Relaxed point defects in CaAl2 (Fd-3m)

Each is one defect in a periodic cell, named by the atoms that it adds and removes. Nearby atoms may have rearranged, and its site needn't be the most stable one. Unless it was free, the lattice is the bulk crystal's, which may come from another functional.

One Ca vacancy (Al32Ca15), relaxed in r2SCAN:
47
Lattice="7.9827 -7.9827 0 7.9827 0 -7.9827 -15.9654 15.9654 15.9654" pbc="T T T"
Al 11.993 -5.98 -5.98
Al 9.985 -3.972 -5.98
Al 9.985 -5.98 -3.972
Al 7.965 -0.017 -3.971
Ca 8.994 -2.994 -2.994
Ca 4.989 1.011 -2.994
Ca 6.993 -0.99 -0.99
Ca 2.894 2.894 -0.899
Al 7.965 -3.971 -0.017
Al 4.012 -0.017 -0.017
Al 5.968 2.003 -0.007
Al 2.003 5.968 -0.007
Ca 4.989 -2.994 1.011
Al 5.968 -0.007 2.003
Al 4.012 2.013 2.013
Al 2.013 4.012 2.013
Al -0.007 5.968 2.003
Ca 2.894 -0.899 2.894
Ca -0.899 2.894 2.894
Al 2.013 2.013 4.012
Al -3.99 3.993 3.993
Al -1.997 5.986 3.993
Al -0.007 7.976 4.01
Ca 0.985 4.989 4.989
Ca -2.994 8.967 4.989
Al 2.003 -0.007 5.968
Al -0.007 2.003 5.968
Al -1.997 3.993 5.986
Al -3.99 5.986 5.986
Ca -4.997 10.968 6.993
Ca -0.899 7.084 7.084
Al -0.007 4.01 7.976
Al -3.972 7.976 7.976
Al -2.016 9.996 7.965
Al -5.97 13.949 7.965
Ca -2.994 4.989 8.967
Ca -6.985 8.981 8.981
Al -2.016 7.965 9.996
Al -8 13.949 9.996
Ca -4.997 6.993 10.968
Ca -8.973 10.968 10.968
Al -11.971 11.977 11.977
Al -9.981 13.967 11.977
Al -5.97 7.965 13.949
Al -8 9.996 13.949
Al -9.981 11.977 13.967
Al -11.971 13.967 13.967

One Al vacancy (Al31Ca16), relaxed in r2SCAN:
47
Lattice="7.9827 -7.9827 0 7.9827 0 -7.9827 -15.9654 15.9654 15.9654" pbc="T T T"
Al 6.02 -1.962 -3.941
Ca 8.979 -2.996 -2.996
Ca 4.987 0.997 -2.996
Al 6.02 -3.941 -1.962
Al 4.042 -1.962 -1.962
Ca 7.02 -0.963 -0.963
Ca 2.996 2.996 -0.997
Al 3.991 0 0
Al 0 3.991 0
Ca 4.987 -2.996 0.997
Ca 0.963 0.963 0.963
Al 3.941 1.962 1.962
Al 1.962 3.941 1.962
Al 0.008 5.994 2.004
Al -1.989 7.99 2.004
Ca 2.996 -0.997 2.996
Ca -0.997 2.996 2.996
Al 1.962 1.962 3.941
Al 0 0 3.991
Al -3.991 3.991 3.991
Al -1.996 5.987 3.996
Ca 0.987 4.986 4.986
Ca -2.997 8.97 4.986
Al 0.008 2.004 5.994
Al -1.996 3.996 5.987
Al -3.987 5.987 5.987
Al -5.979 7.99 5.994
Ca -1.003 6.979 6.979
Ca -4.986 10.98 6.996
Al -1.989 2.004 7.99
Al -5.979 5.994 7.99
Al -3.991 7.983 7.983
Al -2.004 9.971 7.975
Al -7.983 11.974 7.983
Al -5.994 13.962 7.975
Ca -2.997 4.986 8.97
Ca -6.979 8.986 8.986
Al -2.004 7.975 9.971
Al -3.996 9.978 9.978
Al -5.987 11.97 9.978
Al -7.99 13.962 9.971
Ca -4.986 6.996 10.98
Ca -8.97 10.98 10.98
Al -7.983 7.983 11.974
Al -5.987 9.978 11.97
Al -5.994 7.975 13.962
Al -7.99 9.971 13.962
